Relaxed structures from a DFT study of the CsCl-type NiAl(110) / 6.9 H atoms per nm² / CsCl-type NiAl(110) junction

They can include metastable forms and reference structures, such as a clean host or a free molecule. Learned potentials proposed many of the starting structures, and made any amorphous part.

The stack (49 Al, 4 H and 49 Ni atoms), relaxed in r2SCAN under constraints:
102
Lattice="7.0148 0 0 2.3382 8.267 0 0 0 32" pbc="T T F"
Ni 3.507 0 6.5
Al 5.846 0.827 6.5
Ni 1.169 1.653 6.5
Al 3.507 2.48 6.5
Ni 5.846 3.307 6.5
Al 1.169 4.133 6.5
Ni 3.507 4.96 6.5
Al 5.846 5.787 6.5
Ni 8.184 6.614 6.5
Al 3.507 7.44 6.5
Ni 0 0 8.525
Al 2.338 0.827 8.525
Ni 4.676 1.653 8.525
Al 7.015 2.48 8.525
Ni 2.338 3.307 8.525
Al 4.676 4.133 8.525
Ni 7.015 4.96 8.525
Al 2.338 5.787 8.525
Ni 4.676 6.614 8.525
Al 7.015 7.44 8.525
Ni 3.481 0.003 10.54
Al 5.821 0.837 10.518
Al 3.512 2.472 10.55
Ni 5.858 3.309 10.548
Al 1.169 4.128 10.539
Al 5.845 5.777 10.531
Al 3.516 7.427 10.529
Ni 1.161 1.642 10.572
Ni 3.493 4.945 10.561
Ni 8.208 6.602 10.56
Ni 6.966 0.033 12.45
Ni 4.685 6.551 12.526
Al 7.006 7.412 12.51
Al 2.301 0.859 12.605
Ni 4.678 1.607 12.599
Al 7.033 2.485 12.598
Ni 2.352 3.335 12.55
Al 4.692 4.1 12.556
Ni 7.011 4.941 12.556
Al 2.349 5.804 12.65
H 9.069 7.442 13.784
H 4.781 7.614 13.805
H 7.159 7.307 14.548
Ni 3.674 0.047 14.638
Al 5.99 0.879 14.588
Al 3.479 2.475 14.596
Ni 5.851 3.336 14.601
Al 1.182 4.131 14.593
Ni 3.563 4.848 14.579
Al 5.85 5.777 14.608
Ni 3.411 7.426 14.63
H 0.771 0.542 15.385
Al 2.394 5.891 16.483
Al 2.385 0.852 16.591
Ni 4.745 1.66 16.579
Al 7.064 2.547 16.617
Ni 2.376 3.383 16.633
Al 4.711 4.16 16.629
Ni 7.05 4.978 16.643
Ni 4.767 6.633 16.631
Ni 7.029 0.097 16.728
Al 7.075 7.449 16.655
Ni 1.224 1.692 18.605
Al 3.559 2.519 18.628
Ni 5.89 3.362 18.636
Al 1.215 4.182 18.648
Ni 3.531 5.002 18.607
Al 5.889 5.83 18.649
Ni 8.266 6.652 18.61
Ni 3.549 0.046 18.653
Al 5.88 0.883 18.67
Al 3.574 7.474 18.652
Ni 0.052 0.04 20.68
Al 2.383 0.871 20.66
Ni 4.723 1.703 20.671
Al 7.066 2.525 20.656
Ni 2.382 3.341 20.66
Al 4.72 4.179 20.655
Ni 7.068 5.015 20.673
Al 2.39 5.827 20.658
Ni 4.728 6.652 20.683
Al 7.07 7.482 20.655
Ni 3.558 0.043 22.683
Al 5.896 0.87 22.683
Ni 1.22 1.696 22.683
Al 3.558 2.523 22.683
Ni 5.896 3.35 22.683
Al 1.22 4.176 22.683
Ni 3.558 5.003 22.683
Al 5.896 5.83 22.683
Ni 8.235 6.657 22.683
Al 3.558 7.483 22.683
Ni 0.051 0.043 24.708
Al 2.389 0.87 24.708
Ni 4.727 1.696 24.708
Al 7.065 2.523 24.708
Ni 2.389 3.35 24.708
Al 4.727 4.176 24.708
Ni 7.065 5.003 24.708
Al 2.389 5.83 24.708
Ni 4.727 6.657 24.708
Al 7.065 7.483 24.708

The stack (49 Al, 4 H and 49 Ni atoms), relaxed in r2SCAN under constraints:
102
Lattice="7.0148 0 0 2.3382 8.267 0 0 0 32" pbc="T T F"
Ni 3.507 0 6.5
Al 5.846 0.827 6.5
Ni 1.169 1.653 6.5
Al 3.507 2.48 6.5
Ni 5.846 3.307 6.5
Al 1.169 4.133 6.5
Ni 3.507 4.96 6.5
Al 5.846 5.787 6.5
Ni 8.184 6.614 6.5
Al 3.507 7.44 6.5
Ni 0 0 8.525
Al 2.338 0.827 8.525
Ni 4.676 1.653 8.525
Al 7.015 2.48 8.525
Ni 2.338 3.307 8.525
Al 4.676 4.133 8.525
Ni 7.015 4.96 8.525
Al 2.338 5.787 8.525
Ni 4.676 6.614 8.525
Al 7.015 7.44 8.525
Ni 3.496 0.005 10.53
Al 5.826 0.841 10.514
Al 1.176 4.134 10.544
Al 5.845 5.782 10.539
Al 3.523 7.426 10.535
Ni 1.172 1.653 10.559
Al 3.512 2.477 10.555
Ni 5.856 3.311 10.551
Ni 3.49 4.952 10.569
Ni 8.209 6.604 10.554
Ni 6.969 0.044 12.421
Ni 7.022 4.933 12.549
Ni 4.723 6.59 12.537
Al 7.029 7.418 12.534
Al 2.291 0.801 12.601
Ni 4.678 1.625 12.594
Al 7.038 2.477 12.591
Ni 2.355 3.336 12.559
Al 4.689 4.122 12.556
Al 2.353 5.873 12.698
Ni 3.456 7.535 14.518
Ni 3.622 0.005 14.593
H 2.083 0.562 14.608
Al 6.024 0.834 14.554
Al 3.503 2.449 14.595
Ni 5.837 3.327 14.6
Al 1.16 4.079 14.598
Ni 3.515 4.807 14.589
Al 5.852 5.772 14.582
H 7.156 7.332 14.597
H 3.851 6.191 15.34
H 9.093 7.486 15.341
Al 2.294 0.769 16.598
Ni 4.682 1.573 16.58
Al 7.026 2.435 16.598
Ni 2.349 3.283 16.636
Ni 6.985 4.9 16.636
Al 2.296 5.742 16.617
Al 4.681 4.052 16.655
Ni 4.69 6.554 16.704
Al 6.978 7.38 16.68
Ni 9.291 8.236 16.738
Ni 1.147 1.589 18.62
Al 3.497 2.412 18.644
Ni 5.841 3.244 18.648
Ni 3.481 4.889 18.636
Ni 8.173 6.557 18.647
Al 5.808 0.78 18.682
Al 8.165 4.071 18.663
Al 5.827 5.72 18.681
Al 3.489 7.374 18.688
Ni 5.804 8.214 18.679
Al 2.306 0.766 20.684
Ni 4.648 1.59 20.693
Al 6.997 2.416 20.68
Ni 2.32 3.239 20.68
Al 4.659 4.067 20.679
Ni 7.005 4.905 20.694
Al 2.32 5.718 20.682
Ni 4.654 6.544 20.708
Al 6.992 7.377 20.683
Ni 9.324 8.199 20.708
Al 5.824 0.761 22.709
Ni 1.148 1.588 22.709
Al 3.486 2.414 22.709
Ni 5.824 3.241 22.709
Al 8.163 4.068 22.709
Ni 3.486 4.894 22.709
Al 5.824 5.721 22.709
Ni 8.163 6.548 22.709
Al 3.486 7.374 22.709
Ni 5.824 8.201 22.709
Al 2.317 0.761 24.734
Ni 4.655 1.588 24.734
Al 6.994 2.414 24.734
Ni 2.317 3.241 24.734
Al 4.655 4.068 24.734
Ni 6.994 4.894 24.734
Al 2.317 5.721 24.734
Ni 4.655 6.548 24.734
Al 6.994 7.374 24.734
Ni 9.332 8.201 24.734

The stack (49 Al, 4 H and 49 Ni atoms), relaxed in r2SCAN under constraints:
102
Lattice="7.0148 0 0 2.3382 8.267 0 0 0 32" pbc="T T F"
Ni 3.507 0 6.5
Al 5.846 0.827 6.5
Ni 1.169 1.653 6.5
Al 3.507 2.48 6.5
Ni 5.846 3.307 6.5
Al 1.169 4.133 6.5
Ni 3.507 4.96 6.5
Al 5.846 5.787 6.5
Ni 8.184 6.614 6.5
Al 3.507 7.44 6.5
Ni 0 0 8.525
Al 2.338 0.827 8.525
Ni 4.676 1.653 8.525
Al 7.015 2.48 8.525
Ni 2.338 3.307 8.525
Al 4.676 4.133 8.525
Ni 7.015 4.96 8.525
Al 2.338 5.787 8.525
Ni 4.676 6.614 8.525
Al 7.015 7.44 8.525
Al 5.846 0.825 10.549
Ni 1.169 1.658 10.532
Al 3.506 2.475 10.547
Ni 5.844 3.302 10.538
Ni 3.502 4.951 10.544
Ni 8.185 6.62 10.54
Al 3.506 7.438 10.545
Ni 5.845 8.255 10.53
Al 8.182 4.135 10.553
Al 5.847 5.781 10.55
Al 2.356 0.813 12.543
Ni 0.014 0.015 12.579
Ni 4.678 1.652 12.567
Al 7.006 2.492 12.571
Ni 2.349 3.308 12.58
Al 4.686 4.123 12.573
Ni 7.019 4.962 12.587
Al 2.328 5.789 12.565
Ni 4.662 6.596 12.569
Al 7.015 7.437 12.571
Ni 1.185 1.59 14.505
Ni 3.507 0.011 14.593
Al 5.847 0.81 14.588
Al 3.508 2.474 14.614
Al 1.169 4.097 14.617
Ni 3.498 4.947 14.571
Al 5.811 5.8 14.574
Ni 8.154 6.577 14.606
Al 3.484 7.413 14.597
Ni 5.838 3.305 14.652
H 1.67 2.45 15.67
H 6.828 3.514 15.956
Al 2.273 0.806 16.612
Ni 4.661 1.582 16.616
Al 4.567 4.068 16.639
Ni 6.911 4.952 16.613
Al 2.29 5.692 16.618
Ni 4.614 6.537 16.61
Al 6.944 7.384 16.612
Ni 9.283 8.201 16.614
H 6.267 1.401 16.705
H 1.466 2.485 17.503
Al 5.817 0.791 18.646
Al 3.481 2.45 18.618
Al 8.132 4.063 18.584
Al 5.796 5.754 18.64
Ni 8.134 6.552 18.614
Al 3.465 7.393 18.628
Ni 5.813 8.251 18.624
Ni 1.15 1.587 18.694
Ni 5.778 3.289 18.658
Ni 3.463 4.928 18.682
Ni 2.313 3.283 20.647
Al 6.985 7.403 20.648
Al 2.322 0.786 20.67
Ni 4.649 1.618 20.671
Al 6.98 2.457 20.657
Al 4.651 4.095 20.666
Ni 6.989 4.927 20.653
Al 2.293 5.76 20.662
Ni 4.634 6.565 20.655
Ni 9.339 8.253 20.651
Al 5.813 0.787 22.677
Ni 1.137 1.614 22.677
Al 3.475 2.441 22.677
Ni 5.813 3.268 22.677
Al 8.151 4.094 22.677
Ni 3.475 4.921 22.677
Al 5.813 5.748 22.677
Ni 8.151 6.574 22.677
Al 3.475 7.401 22.677
Ni 5.813 8.228 22.677
Al 2.306 0.787 24.702
Ni 4.644 1.614 24.702
Al 6.982 2.441 24.702
Ni 2.306 3.268 24.702
Al 4.644 4.094 24.702
Ni 6.982 4.921 24.702
Al 2.306 5.748 24.702
Ni 4.644 6.574 24.702
Al 6.982 7.401 24.702
Ni 9.321 8.228 24.702

One of the parted halves (24 Al, 4 H and 24 Ni atoms), relaxed in r2SCAN with the first 20 atoms held:
52
Lattice="7.0148 0 0 2.3382 8.267 0 0 0 32" pbc="T T F"
Ni 3.507 0 6.5
Al 5.846 0.827 6.5
Ni 1.169 1.653 6.5
Al 3.507 2.48 6.5
Ni 5.846 3.307 6.5
Al 1.169 4.133 6.5
Ni 3.507 4.96 6.5
Al 5.846 5.787 6.5
Ni 8.184 6.614 6.5
Al 3.507 7.44 6.5
Ni 0 0 8.525
Al 2.338 0.827 8.525
Ni 4.676 1.653 8.525
Al 7.015 2.48 8.525
Ni 2.338 3.307 8.525
Al 4.676 4.133 8.525
Ni 7.015 4.96 8.525
Al 2.338 5.787 8.525
Ni 4.676 6.614 8.525
Al 7.015 7.44 8.525
Al 5.828 0.836 10.506
Ni 5.842 3.319 10.517
Al 1.172 4.136 10.546
Al 5.844 5.792 10.535
Al 3.52 7.44 10.522
Ni 3.491 0.016 10.564
Ni 1.197 1.653 10.562
Al 3.513 2.473 10.57
Ni 3.503 4.97 10.561
Ni 8.199 6.595 10.557
Ni 6.981 0.038 12.416
Al 7.019 2.478 12.529
Al 4.671 4.107 12.543
Ni 4.691 6.624 12.523
Ni 4.709 1.574 12.593
Ni 2.334 3.331 12.554
Ni 6.989 4.945 12.551
Al 7.043 7.389 12.557
Al 2.245 0.813 12.739
Al 2.338 5.846 12.668
Ni 5.909 3.346 14.491
Ni 3.463 4.779 14.52
Ni 3.296 7.34 14.462
Ni 6.002 8.228 14.472
Al 6.039 0.784 14.574
Al 3.604 2.416 14.612
Al 8.166 4.105 14.559
Al 5.651 5.809 14.621
H 6.767 2.409 15.378
H 3.484 6.086 15.479
H 6.362 7.147 15.57
H 2.449 8.1 15.567

One of the parted halves (29 Al, 4 H and 29 Ni atoms), relaxed in r2SCAN with the first 20 atoms held:
62
Lattice="7.0148 0 0 2.3382 8.267 0 0 0 32" pbc="T T F"
Al 5.787 0.76 22.698
Ni 1.11 1.586 22.698
Al 3.448 2.413 22.698
Ni 5.787 3.24 22.698
Al 8.125 4.066 22.698
Ni 3.448 4.893 22.698
Al 5.787 5.72 22.698
Ni 8.125 6.547 22.698
Al 3.448 7.373 22.698
Ni 5.787 8.2 22.698
Al 2.279 0.76 24.723
Ni 4.618 1.586 24.723
Al 6.956 2.413 24.723
Ni 2.279 3.24 24.723
Al 4.618 4.066 24.723
Ni 6.956 4.893 24.723
Al 2.279 5.72 24.723
Ni 4.618 6.547 24.723
Al 6.956 7.373 24.723
Ni 9.294 8.2 24.723
H 6.285 7.091 13.617
H 2.378 8.03 13.621
H 3.412 6.015 13.71
H 6.701 2.342 13.815
Al 5.983 0.721 14.62
Al 3.553 2.35 14.575
Al 8.109 4.042 14.633
Al 5.59 5.748 14.572
Ni 5.855 3.286 14.707
Ni 3.407 4.713 14.678
Ni 3.226 7.269 14.727
Ni 5.947 8.164 14.73
Al 2.188 0.749 16.459
Al 2.283 5.781 16.533
Ni 4.653 1.509 16.599
Ni 2.278 3.268 16.634
Ni 6.932 4.878 16.642
Al 6.986 7.324 16.644
Al 6.962 2.413 16.671
Al 4.614 4.044 16.655
Ni 4.629 6.562 16.668
Ni 9.265 8.239 16.779
Ni 1.146 1.588 18.629
Al 3.458 2.408 18.625
Al 8.128 4.071 18.648
Ni 3.445 4.909 18.629
Ni 8.141 6.526 18.634
Ni 5.772 8.221 18.624
Al 5.776 0.77 18.695
Ni 5.782 3.252 18.677
Al 5.782 5.729 18.663
Al 3.462 7.375 18.684
Al 2.283 0.761 20.673
Ni 4.619 1.595 20.686
Al 6.965 2.413 20.673
Ni 2.28 3.23 20.662
Al 4.612 4.072 20.676
Ni 6.961 4.907 20.678
Al 2.281 5.717 20.675
Ni 4.618 6.544 20.706
Al 6.955 7.378 20.662
Ni 9.296 8.198 20.706

One of the parted halves (24 Al, 3 H and 25 Ni atoms), relaxed in r2SCAN with the first 20 atoms held:
52
Lattice="7.0148 0 0 2.3382 8.267 0 0 0 32" pbc="T T F"
Ni 3.507 0 6.5
Al 5.846 0.827 6.5
Ni 1.169 1.653 6.5
Al 3.507 2.48 6.5
Ni 5.846 3.307 6.5
Al 1.169 4.133 6.5
Ni 3.507 4.96 6.5
Al 5.846 5.787 6.5
Ni 8.184 6.614 6.5
Al 3.507 7.44 6.5
Ni 0 0 8.525
Al 2.338 0.827 8.525
Ni 4.676 1.653 8.525
Al 7.015 2.48 8.525
Ni 2.338 3.307 8.525
Al 4.676 4.133 8.525
Ni 7.015 4.96 8.525
Al 2.338 5.787 8.525
Ni 4.676 6.614 8.525
Al 7.015 7.44 8.525
Al 5.833 0.829 10.53
Ni 1.169 1.662 10.539
Ni 5.848 3.309 10.541
Al 5.85 5.778 10.526
Al 3.505 7.438 10.522
Ni 5.839 8.258 10.529
Al 3.507 2.476 10.55
Al 1.173 4.136 10.556
Ni 3.496 4.971 10.572
Ni 8.195 6.601 10.577
Ni 6.99 0.02 12.475
Ni 4.703 6.588 12.476
Al 2.32 0.793 12.552
Ni 4.672 1.608 12.578
Al 7.018 2.474 12.562
Ni 2.338 3.308 12.568
Al 4.67 4.104 12.552
Ni 6.996 4.97 12.557
Al 7.017 7.425 12.593
Al 2.316 5.847 12.701
Ni 3.487 0.027 14.547
Ni 1.213 1.58 14.498
Ni 5.878 3.349 14.485
Ni 3.485 4.864 14.506
Ni 3.425 7.364 14.491
Al 5.91 0.796 14.578
Al 3.555 2.478 14.649
Al 1.168 4.047 14.604
Al 5.709 5.821 14.603
H 1.926 0.303 15.334
H 3.162 6.099 15.468
H 6.485 7.21 15.488

One of the parted halves (25 Al, 1 H and 24 Ni atoms), relaxed in r2SCAN with the first 20 atoms held:
50
Lattice="7.0148 0 0 2.3382 8.267 0 0 0 32" pbc="T T F"
Al 5.787 0.76 22.698
Ni 1.11 1.586 22.698
Al 3.448 2.413 22.698
Ni 5.787 3.24 22.698
Al 8.125 4.066 22.698
Ni 3.448 4.893 22.698
Al 5.787 5.72 22.698
Ni 8.125 6.547 22.698
Al 3.448 7.373 22.698
Ni 5.787 8.2 22.698
Al 2.279 0.76 24.723
Ni 4.618 1.586 24.723
Al 6.956 2.413 24.723
Ni 2.279 3.24 24.723
Al 4.618 4.066 24.723
Ni 6.956 4.893 24.723
Al 2.279 5.72 24.723
Ni 4.618 6.547 24.723
Al 6.956 7.373 24.723
Ni 9.294 8.2 24.723
H 3.925 7.551 15.722
Al 2.296 0.744 16.591
Al 6.92 2.466 16.614
Al 4.626 4.075 16.557
Al 2.295 5.644 16.621
Al 6.967 7.407 16.637
Ni 2.246 3.178 16.734
Ni 6.993 4.955 16.729
Ni 4.606 6.542 16.715
Ni 4.554 1.641 16.768
Al 5.822 0.746 18.566
Al 3.434 7.385 18.627
Ni 1.127 1.583 18.678
Al 3.448 2.438 18.685
Ni 5.786 3.24 18.689
Al 8.121 4.064 18.666
Ni 3.454 4.91 18.668
Al 5.791 5.717 18.659
Ni 8.14 6.541 18.685
Ni 5.773 8.211 18.683
Ni 9.287 8.201 20.644
Al 2.278 0.761 20.692
Ni 4.624 1.564 20.663
Al 6.953 2.409 20.681
Ni 2.276 3.24 20.688
Al 4.617 4.066 20.686
Ni 6.956 4.891 20.688
Al 2.286 5.719 20.687
Ni 4.619 6.555 20.685
Al 6.955 7.37 20.677

One of the parted halves (29 Al, 4 H and 29 Ni atoms), relaxed in r2SCAN with the first 20 atoms held:
62
Lattice="7.0148 0 0 2.3382 8.267 0 0 0 32" pbc="T T F"
Al 5.787 0.76 22.698
Ni 1.11 1.586 22.698
Al 3.448 2.413 22.698
Ni 5.787 3.24 22.698
Al 8.125 4.066 22.698
Ni 3.448 4.893 22.698
Al 5.787 5.72 22.698
Ni 8.125 6.547 22.698
Al 3.448 7.373 22.698
Ni 5.787 8.2 22.698
Al 2.279 0.76 24.723
Ni 4.618 1.586 24.723
Al 6.956 2.413 24.723
Ni 2.279 3.24 24.723
Al 4.618 4.066 24.723
Ni 6.956 4.893 24.723
Al 2.279 5.72 24.723
Ni 4.618 6.547 24.723
Al 6.956 7.373 24.723
Ni 9.294 8.2 24.723
H 6.285 7.092 13.618
H 2.378 8.03 13.621
H 3.421 6.016 13.71
H 6.692 2.339 13.81
Al 5.983 0.722 14.62
Al 3.552 2.351 14.576
Al 8.109 4.045 14.634
Al 5.59 5.748 14.572
Ni 5.855 3.287 14.707
Ni 3.407 4.713 14.678
Ni 3.226 7.27 14.727
Ni 5.947 8.166 14.73
Al 2.188 0.75 16.46
Al 2.283 5.782 16.533
Ni 4.653 1.51 16.599
Ni 2.278 3.269 16.634
Ni 6.932 4.879 16.642
Al 6.986 7.324 16.644
Al 6.962 2.414 16.671
Al 4.614 4.045 16.655
Ni 4.629 6.563 16.668
Ni 9.265 8.24 16.779
Ni 1.146 1.589 18.629
Al 3.458 2.409 18.625
Al 8.128 4.071 18.648
Ni 3.445 4.909 18.63
Ni 8.141 6.527 18.634
Ni 5.772 8.222 18.624
Al 5.776 0.771 18.695
Ni 5.781 3.253 18.677
Al 5.782 5.73 18.663
Al 3.462 7.376 18.685
Al 2.283 0.761 20.673
Ni 4.619 1.595 20.686
Al 6.965 2.414 20.673
Ni 2.28 3.231 20.662
Al 4.612 4.073 20.677
Ni 6.961 4.907 20.678
Al 2.281 5.717 20.675
Ni 4.618 6.544 20.706
Al 6.955 7.378 20.662
Ni 9.296 8.198 20.706

One of the parted halves (24 Al, 4 H and 24 Ni atoms), relaxed in r2SCAN with the first 20 atoms held:
52
Lattice="7.0148 0 0 2.3382 8.267 0 0 0 32" pbc="T T F"
Ni 3.507 0 6.5
Al 5.846 0.827 6.5
Ni 1.169 1.653 6.5
Al 3.507 2.48 6.5
Ni 5.846 3.307 6.5
Al 1.169 4.133 6.5
Ni 3.507 4.96 6.5
Al 5.846 5.787 6.5
Ni 8.184 6.614 6.5
Al 3.507 7.44 6.5
Ni 0 0 8.525
Al 2.338 0.827 8.525
Ni 4.676 1.653 8.525
Al 7.015 2.48 8.525
Ni 2.338 3.307 8.525
Al 4.676 4.133 8.525
Ni 7.015 4.96 8.525
Al 2.338 5.787 8.525
Ni 4.676 6.614 8.525
Al 7.015 7.44 8.525
Ni 3.501 0.015 10.545
Al 5.836 0.83 10.522
Ni 5.833 3.299 10.543
Al 8.181 4.139 10.542
Al 5.86 5.777 10.516
Al 3.514 7.447 10.519
Ni 1.187 1.658 10.572
Al 3.506 2.479 10.563
Ni 3.493 4.967 10.561
Ni 8.202 6.605 10.574
Ni 4.745 6.613 12.426
Ni 6.99 0.034 12.465
Ni 4.691 1.618 12.577
Al 7.022 2.474 12.56
Ni 2.317 3.344 12.55
Al 4.661 4.133 12.56
Ni 7.009 4.947 12.563
Al 7.036 7.417 12.581
Al 2.273 0.818 12.7
Al 2.361 5.879 12.677
Ni 3.61 0.03 14.542
Ni 5.9 3.347 14.504
Ni 3.409 4.846 14.547
Ni 3.592 7.372 14.45
Al 6.017 0.742 14.562
Al 3.564 2.482 14.587
Al 8.152 4.146 14.581
Al 5.65 5.818 14.575
H 2.209 0.084 15.355
H 2.966 6.159 15.368
H 6.476 2.252 15.492
H 7.161 8.098 15.542

One of the parted halves (25 Al and 25 Ni atoms), relaxed in r2SCAN with the first 20 atoms held:
50
Lattice="7.0148 0 0 2.3382 8.267 0 0 0 32" pbc="T T F"
Al 5.787 0.76 22.698
Ni 1.11 1.586 22.698
Al 3.448 2.413 22.698
Ni 5.787 3.24 22.698
Al 8.125 4.066 22.698
Ni 3.448 4.893 22.698
Al 5.787 5.72 22.698
Ni 8.125 6.547 22.698
Al 3.448 7.373 22.698
Ni 5.787 8.2 22.698
Al 2.279 0.76 24.723
Ni 4.618 1.586 24.723
Al 6.956 2.413 24.723
Ni 2.279 3.24 24.723
Al 4.618 4.066 24.723
Ni 6.956 4.893 24.723
Al 2.279 5.72 24.723
Ni 4.618 6.547 24.723
Al 6.956 7.373 24.723
Ni 9.294 8.2 24.723
Al 2.28 0.76 16.565
Al 6.956 2.413 16.565
Al 4.618 4.067 16.565
Al 2.279 5.72 16.565
Al 6.956 7.374 16.565
Ni 4.618 1.587 16.737
Ni 2.28 3.24 16.737
Ni 6.956 4.893 16.737
Ni 4.618 6.547 16.737
Ni 9.294 8.2 16.737
Al 5.787 0.76 18.65
Al 3.449 2.413 18.65
Al 8.125 4.067 18.65
Al 5.787 5.72 18.65
Al 3.449 7.374 18.65
Ni 1.11 1.587 18.68
Ni 5.787 3.24 18.68
Ni 3.448 4.893 18.68
Ni 8.125 6.547 18.68
Ni 5.787 8.2 18.68
Al 2.279 0.76 20.684
Ni 4.617 1.587 20.674
Al 6.956 2.413 20.684
Ni 2.279 3.24 20.674
Al 4.618 4.067 20.684
Ni 6.956 4.893 20.674
Al 2.279 5.72 20.684
Ni 4.618 6.547 20.674
Al 6.956 7.373 20.684
Ni 9.294 8.2 20.674

One of the parted halves (20 Al, 1 H and 20 Ni atoms), relaxed in r2SCAN with the first 20 atoms held:
41
Lattice="7.0148 0 0 2.3382 8.267 0 0 0 32" pbc="T T F"
Ni 3.507 0 6.5
Al 5.846 0.827 6.5
Ni 1.169 1.653 6.5
Al 3.507 2.48 6.5
Ni 5.846 3.307 6.5
Al 1.169 4.133 6.5
Ni 3.507 4.96 6.5
Al 5.846 5.787 6.5
Ni 8.184 6.614 6.5
Al 3.507 7.44 6.5
Ni 0 0 8.525
Al 2.338 0.827 8.525
Ni 4.676 1.653 8.525
Al 7.015 2.48 8.525
Ni 2.338 3.307 8.525
Al 4.676 4.133 8.525
Ni 7.015 4.96 8.525
Al 2.338 5.787 8.525
Ni 4.676 6.614 8.525
Al 7.015 7.44 8.525
Ni 3.504 0.002 10.528
Ni 1.18 1.646 10.53
Al 3.519 2.489 10.542
Ni 5.845 3.309 10.521
Al 8.174 4.132 10.543
Ni 3.505 4.972 10.533
Ni 8.192 6.622 10.529
Al 3.51 7.442 10.509
Al 5.856 0.826 10.56
Al 5.841 5.794 10.559
Ni 4.695 1.658 12.462
Ni 2.338 3.306 12.453
Ni 6.996 4.964 12.463
Ni 4.617 6.652 12.49
Ni 2.399 8.224 12.49
Al 2.385 0.877 12.613
Al 7.018 2.485 12.63
Al 4.673 4.137 12.637
Al 2.296 5.74 12.613
Al 7.021 7.444 12.629
H 3.663 7.658 13.437

One of the parted halves (29 Al, 3 H and 29 Ni atoms), relaxed in r2SCAN with the first 20 atoms held:
61
Lattice="7.0148 0 0 2.3382 8.267 0 0 0 32" pbc="T T F"
Al 5.787 0.76 22.698
Ni 1.11 1.586 22.698
Al 3.448 2.413 22.698
Ni 5.787 3.24 22.698
Al 8.125 4.066 22.698
Ni 3.448 4.893 22.698
Al 5.787 5.72 22.698
Ni 8.125 6.547 22.698
Al 3.448 7.373 22.698
Ni 5.787 8.2 22.698
Al 2.279 0.76 24.723
Ni 4.618 1.586 24.723
Al 6.956 2.413 24.723
Ni 2.279 3.24 24.723
Al 4.618 4.066 24.723
Ni 6.956 4.893 24.723
Al 2.279 5.72 24.723
Ni 4.618 6.547 24.723
Al 6.956 7.373 24.723
Ni 9.294 8.2 24.723
H 6.319 7.094 13.624
H 2.422 8.114 13.631
H 3.27 6.023 13.723
Al 5.989 0.745 14.639
Al 3.564 2.361 14.559
Al 8.096 3.978 14.624
Al 5.6 5.751 14.566
Ni 3.401 4.733 14.693
Ni 3.225 7.289 14.732
Ni 5.953 8.165 14.728
Ni 5.788 3.328 14.759
Al 2.189 0.746 16.449
Al 2.269 5.777 16.53
Ni 4.639 1.526 16.607
Al 6.971 2.408 16.616
Ni 2.295 3.266 16.648
Al 6.991 7.331 16.642
Al 4.607 4.059 16.671
Ni 6.935 4.89 16.668
Ni 4.628 6.556 16.668
Ni 9.265 8.227 16.795
Ni 1.142 1.592 18.606
Al 3.458 2.41 18.637
Al 8.133 4.071 18.647
Ni 3.448 4.914 18.638
Ni 8.141 6.532 18.646
Ni 5.766 8.223 18.615
Al 5.774 0.772 18.693
Ni 5.794 3.244 18.654
Al 5.784 5.732 18.669
Al 3.463 7.375 18.687
Al 2.281 0.762 20.668
Ni 4.621 1.598 20.687
Al 6.967 2.413 20.668
Ni 2.281 3.234 20.667
Al 4.618 4.07 20.673
Ni 6.964 4.907 20.679
Al 2.281 5.717 20.68
Ni 4.615 6.54 20.705
Al 6.949 7.381 20.663
Ni 9.29 8.195 20.702
